Crystal record: NaLiRaSnSe4 (I-4)

This crystal was built from Li2RaSnSe4 (I-42m; itself a constructed crystal) by replacing 50% of the Li by Na in an ordered pattern.

Method
We optimised the atoms and lattice with plane-wave r2SCAN in our DFT code, keeping the symmetry. We then ran the hybrid HSE06 (VASP) on the result. For comparison we relaxed it with PBEsol (our DFT code).

Computing times, on virtual CPUs of a shared AMD EPYC server
Method | k-points | One run
r2SCAN (our DFT code) | 5×5×5 | 78 s on 1 CPU
PBEsol (our DFT code) | 5×5×5 | 56 s on 1 CPU
r2SCAN+D3(BJ) (our DFT code) | 5×5×5 | 40 s on 1 CPU
mBEEF (VASP) | 5×5×5 | not given
HSE06 (VASP) | 3×3×3 | not given
RS-DDH (our DFT code) | 3×3×3 | 68 s on 2 CPUs
One run is the wall time to compute the 8-atom cell from scratch, at fixed geometry with those k-points, plus any analysis of its bands, orbitals and charges, which differs between methods. One run of RS-DDH (our DFT code) leaves out the run for its permittivity.

Spin-orbit coupling is left out of the properties listed below, though the crystal holds Ra.

Structure
data_NaLiRaSnSe4
_symmetry_space_group_name_H-M 'I-4'
_symmetry_Int_Tables_number 82
_cell_length_a 7.393
_cell_length_b 7.393
_cell_length_c 8.642
_cell_angle_alpha 90
_cell_angle_beta 90
_cell_angle_gamma 90
loop_
_atom_site_label
_atom_site_fract_x
_atom_site_fract_y
_atom_site_fract_z
Na1 0 0.5 0.25
Li1 0.5 0 0.25
Se1 0.2137 0.1839 0.3328
Sn1 0 0 0.5
Ra1 0 0 0

Properties
Band gap (eV): r2SCAN gives 2.40, HSE06 gives 2.90, PBEsol gives 1.87
Formation energy (eV/atom): r2SCAN gives −1.335, PBEsol gives −1.126
Volume per atom (Å³): r2SCAN gives 29.52, PBEsol gives 28.41
Mean static permittivity: r2SCAN gives 9.6, PBEsol gives 10.8
Bulk modulus (GPa): PBEsol gives 31
Harmonic-mean electron mass (m_e): PBEsol gives 0.250

In r2SCAN the valence edge is mainly Se p; the conduction edge is mainly Se p and Sn s. mBEEF in the program VASP disagrees on the harmonic-mean electron mass, giving 0.695 m_e. r2SCAN+D3(BJ) in our DFT code disagrees on the harmonic-mean electron mass, giving 0.591 m_e.

Stability
At 0 K, r2SCAN finds no imaginary vibration at the zone centre. Its r2SCAN energy of mixing from Li2RaSnSe4 and Na2RaSnSe4 in the I-42m structure is −9 meV/atom.